Relaxed structures: I41/amd Sn(110) on Pm-3m Ti3AlC(100)

8 cells of Sn(110) on 6 of Ti3AlC(100), with [1-10] along [010]; the film is strained by +0.9% and −2.0% in the plane and +0.5% along its normal. The learned potential PET-MAD placed the film on the substrate, for up to three pairs of terminations. DFT then relaxed up to 6 Å on each side of the interface, with the rest of the substrate held and the rest of the film rigid, and the same atoms of each slab alone.

The interface (Al18C18Sn48Ti54), relaxed in r2SCAN+rVV10:
138
Lattice="8.326 0 0 0 12.4889 0 0 0 36" pbc="T T F"
Ti 2.081 2.083 6.5
Ti 6.244 2.083 6.5
Ti 2.081 6.246 6.5
Ti 6.244 6.246 6.5
Ti 2.081 10.409 6.5
Ti 6.244 10.409 6.5
Al 0.003 0.002 6.583
Al 4.166 0.002 6.583
Al 0.003 4.165 6.583
Al 4.166 4.165 6.583
Al 0.003 8.328 6.583
Al 4.166 8.328 6.583
Ti 2.085 -0.001 8.525
Ti 6.248 -0.001 8.525
Ti 0 2.081 8.523
C 2.082 2.081 8.514
Ti 4.163 2.081 8.523
C 6.245 2.081 8.514
Ti 2.085 4.162 8.525
Ti 6.248 4.162 8.525
Ti 0 6.244 8.523
C 2.082 6.244 8.514
Ti 4.163 6.244 8.523
C 6.245 6.244 8.514
Ti 2.085 8.325 8.525
Ti 6.248 8.325 8.525
Ti 0 10.407 8.523
C 2.082 10.407 8.514
Ti 4.163 10.407 8.523
C 6.245 10.407 8.514
Al 0.001 0.003 10.597
Al 4.164 0.003 10.597
Ti 2.085 2.082 10.59
Ti 6.247 2.082 10.59
Al 0.001 4.166 10.597
Al 4.164 4.166 10.597
Ti 2.085 6.245 10.59
Ti 6.247 6.245 10.59
Al 0.001 8.329 10.597
Al 4.164 8.329 10.597
Ti 2.085 10.408 10.59
Ti 6.247 10.408 10.59
Ti 8.323 2.133 12.645
Ti 2.118 4.165 12.632
Ti 6.207 4.165 12.629
Ti 0 6.199 12.643
Ti 8.322 10.402 12.628
Ti 2.049 0.003 12.673
Ti 6.269 0.001 12.671
C 2.081 2.083 12.676
Ti 4.16 2.069 12.691
C 6.24 2.082 12.677
C 2.083 6.244 12.683
C 6.242 6.244 12.687
Ti 4.162 6.259 12.691
Ti 2.048 8.319 12.661
Ti 6.276 8.32 12.667
C 2.078 10.405 12.667
Ti 4.161 10.401 12.687
C 6.24 10.405 12.657
Al 8.31 0.015 14.735
Ti 2.042 2.145 14.748
Ti 6.263 2.15 14.749
Al 0.002 4.172 14.729
Al 4.158 8.338 14.738
Ti 2.013 10.39 14.735
Ti 6.291 10.391 14.717
Al 4.153 12.455 14.73
Al 4.159 4.168 14.8
Ti 2.05 6.194 14.761
Ti 6.274 6.178 14.77
Al 8.324 8.299 14.759
Ti 1.916 0.009 16.848
Ti 4.141 1.883 16.765
C 2.053 2.118 16.83
C 6.226 2.118 16.836
C 2.067 6.21 16.845
Ti 4.16 6.443 16.816
C 2.056 10.396 16.828
C 6.229 10.407 16.765
Ti 6.345 0.041 16.859
Ti 8.3 2.275 16.928
C 6.249 6.197 16.862
Ti 1.955 8.307 16.929
Ti 6.354 8.287 16.916
Ti 0.006 10.408 16.932
Ti 4.127 10.363 16.859
Ti 0.004 6.036 17.008
Ti 2.387 4.157 17.156
Ti 5.889 4.151 17.213
Sn 3.96 12.318 18.808
Sn 0.002 0.375 19.003
Sn 0.038 4.103 19.037
Sn 0.019 8.074 19.024
Sn 4.095 8.419 18.977
Sn 6.392 10.494 19.088
Sn 4.058 5.48 19.393
Sn 4.325 2.61 19.452
Sn 1.992 9.1 21.053
Sn 2.045 12.183 21.098
Sn 6.377 1.414 21.243
Sn 1.958 2.983 21.171
Sn 6.323 4.626 21.158
Sn 6.239 7.708 21.248
Sn 2.118 6.052 21.494
Sn 6.154 10.865 21.922
Sn 4.096 0.664 23.332
Sn 8.273 2.342 23.405
Sn 4.104 3.735 23.384
Sn 4.168 6.868 23.45
Sn 8.304 8.603 23.411
Sn 3.938 9.876 23.449
Sn 8.266 5.476 23.452
Sn 0.097 11.771 23.474
Sn 6.223 0.023 25.498
Sn 2.06 1.584 25.498
Sn 6.223 3.145 25.498
Sn 2.06 4.706 25.498
Sn 6.223 6.268 25.498
Sn 2.06 7.829 25.498
Sn 6.223 9.39 25.498
Sn 2.06 10.951 25.498
Sn 8.308 0.78 27.633
Sn 4.145 2.341 27.633
Sn 8.308 3.902 27.633
Sn 4.145 5.463 27.633
Sn 8.308 7.024 27.633
Sn 4.145 8.585 27.633
Sn 8.308 10.146 27.633
Sn 4.145 11.707 27.633
Sn 2.076 0.039 29.615
Sn 6.239 1.6 29.615
Sn 2.076 3.161 29.615
Sn 6.239 4.722 29.615
Sn 2.076 6.283 29.615
Sn 6.239 7.844 29.615
Sn 2.076 9.405 29.615
Sn 6.239 10.966 29.615

The strained slab of I41/amd Sn(110) alone (Sn48), relaxed in r2SCAN+rVV10:
48
Lattice="8.326 0 0 0 12.4889 0 0 0 24" pbc="T T F"
Sn 0.08 1.222 6.802
Sn 4.244 2.783 6.801
Sn 0.08 4.344 6.802
Sn 4.244 5.905 6.802
Sn 0.08 7.466 6.802
Sn 4.244 9.027 6.801
Sn 0.081 10.588 6.802
Sn 4.244 12.15 6.802
Sn 6.136 1.358 8.721
Sn 1.974 2.92 8.721
Sn 6.136 4.48 8.721
Sn 1.974 6.042 8.721
Sn 6.136 7.603 8.721
Sn 1.974 9.164 8.721
Sn 6.136 10.725 8.721
Sn 1.973 12.286 8.721
Sn 4.08 1.021 10.995
Sn 8.243 2.583 10.995
Sn 4.08 4.144 10.995
Sn 8.243 5.705 10.996
Sn 4.08 7.266 10.995
Sn 8.243 8.828 10.995
Sn 4.08 10.388 10.995
Sn 8.243 11.95 10.996
Sn 1.874 1.399 13.02
Sn 6.037 2.96 13.02
Sn 1.874 4.521 13.02
Sn 6.037 6.082 13.02
Sn 1.874 7.644 13.02
Sn 6.037 9.205 13.02
Sn 1.874 10.766 13.02
Sn 6.037 12.327 13.02
Sn 8.122 0.595 15.155
Sn 3.959 2.156 15.155
Sn 8.122 3.717 15.155
Sn 3.959 5.278 15.155
Sn 8.122 6.839 15.155
Sn 3.959 8.4 15.155
Sn 8.122 9.961 15.155
Sn 3.959 11.522 15.155
Sn 6.053 1.415 17.137
Sn 1.89 2.976 17.137
Sn 6.053 4.537 17.137
Sn 1.89 6.098 17.137
Sn 6.053 7.659 17.137
Sn 1.89 9.22 17.137
Sn 6.053 10.781 17.137
Sn 1.89 12.342 17.137

The interface (Al18C18Sn48Ti54), relaxed in r2SCAN+rVV10:
138
Lattice="8.326 0 0 0 12.4889 0 0 0 36" pbc="T T F"
C 2.081 2.08 6.541
C 6.244 2.08 6.541
C 2.081 6.243 6.541
C 6.244 6.243 6.541
C 2.081 10.406 6.541
C 6.244 10.406 6.541
Ti 0 2.081 6.829
Ti 4.162 2.081 6.829
Ti 2.08 4.161 6.828
Ti 6.243 4.161 6.828
Ti 0 6.244 6.829
Ti 4.162 6.244 6.829
Ti 2.08 8.324 6.828
Ti 6.243 8.324 6.828
Ti 0 10.407 6.829
Ti 4.162 10.407 6.829
Ti 2.08 12.487 6.828
Ti 6.243 12.487 6.828
Al 4.162 0.001 8.728
Al 8.325 0.001 8.728
Al 4.162 4.164 8.728
Al 8.325 4.164 8.728
Al 4.162 8.327 8.728
Al 8.325 8.327 8.728
Ti 2.08 2.081 8.758
Ti 6.243 2.081 8.758
Ti 2.08 6.244 8.758
Ti 6.243 6.244 8.758
Ti 2.08 10.407 8.758
Ti 6.243 10.407 8.758
Ti 2.083 -0.001 10.825
Ti 6.246 -0.001 10.825
C 2.078 2.08 10.813
Ti 4.159 2.078 10.824
C 6.241 2.08 10.813
Ti 8.322 2.078 10.824
Ti 2.083 4.162 10.825
Ti 6.246 4.162 10.825
C 2.078 6.243 10.813
Ti 4.159 6.241 10.824
C 6.241 6.243 10.813
Ti 8.322 6.241 10.824
Ti 2.083 8.325 10.825
Ti 6.246 8.325 10.825
C 2.078 10.406 10.813
Ti 4.159 10.404 10.824
C 6.241 10.406 10.813
Ti 8.322 10.404 10.824
Ti 2.082 2.063 12.904
Ti 6.246 2.059 12.903
Al 0.001 4.155 12.863
Al 4.163 4.156 12.884
Ti 6.247 6.25 12.893
Ti 2.08 6.252 12.89
Al 0 8.331 12.886
Al 4.163 8.333 12.875
Ti 2.081 10.411 12.911
Ti 6.247 10.416 12.911
Al -0.001 12.482 12.892
Al 4.164 12.482 12.889
Ti 0.002 2.086 14.945
Ti 4.163 2.068 14.937
Ti 2.047 4.16 14.928
Ti 6.283 4.158 14.922
Ti 0.001 6.236 14.912
Ti 4.167 6.256 14.91
C 2.08 2.079 15.009
C 6.248 2.079 15.003
C 2.083 6.241 14.979
C 6.246 6.241 14.991
Ti 2.101 8.323 14.962
Ti 6.23 8.325 14.957
Ti 0.003 10.399 14.96
C 2.086 10.404 15.02
Ti 4.165 10.404 14.963
C 6.244 10.406 15.018
Ti 2.083 12.486 14.993
Ti 6.247 12.486 15.004
Al 4.17 4.203 16.662
Al 8.323 8.23 16.748
Al 0.005 0.081 16.823
Al 4.163 12.432 16.843
Al 0.003 4.164 16.863
Al 4.166 8.341 16.859
Ti 6.035 2.141 17.096
Ti 2.308 2.153 17.108
Ti 2.176 6.216 17.069
Ti 6.162 6.207 17.094
Ti 1.841 10.357 17.121
Ti 6.487 10.371 17.114
Sn 4.175 10.331 18.947
Sn 0.006 2.272 18.965
Sn 0.074 5.779 19.126
Sn 4.101 3.964 19.308
Sn 4.113 6.989 19.26
Sn 4.319 0.955 19.351
Sn 0.178 8.776 19.362
Sn 8.204 11.735 19.379
Sn 2.07 1.68 21.171
Sn 6.361 3.204 21.186
Sn 6.288 6.33 21.194
Sn 6.2 9.48 21.177
Sn 2.161 11.012 21.183
Sn 1.98 4.789 21.289
Sn 6.245 0.096 21.431
Sn 2.215 7.902 21.371
Sn 0.05 0.888 23.441
Sn 4.195 2.458 23.366
Sn 4.18 5.537 23.386
Sn 0.019 7.136 23.415
Sn 0.021 10.238 23.376
Sn 0.005 3.988 23.454
Sn 4.22 8.702 23.455
Sn 4.153 11.795 23.453
Sn 2.113 0.124 25.455
Sn 6.276 1.685 25.455
Sn 2.113 3.247 25.455
Sn 6.276 4.808 25.455
Sn 2.113 6.369 25.455
Sn 6.276 7.93 25.455
Sn 2.113 9.491 25.455
Sn 6.276 11.052 25.455
Sn 4.198 0.881 27.591
Sn 0.035 2.442 27.591
Sn 4.198 4.003 27.591
Sn 0.035 5.564 27.591
Sn 4.198 7.125 27.591
Sn 0.035 8.687 27.591
Sn 4.198 10.248 27.591
Sn 0.035 11.809 27.591
Sn 6.292 0.14 29.572
Sn 2.129 1.701 29.572
Sn 6.292 3.262 29.572
Sn 2.129 4.823 29.572
Sn 6.292 6.384 29.572
Sn 2.129 7.946 29.572
Sn 6.292 9.507 29.572
Sn 2.129 11.068 29.572
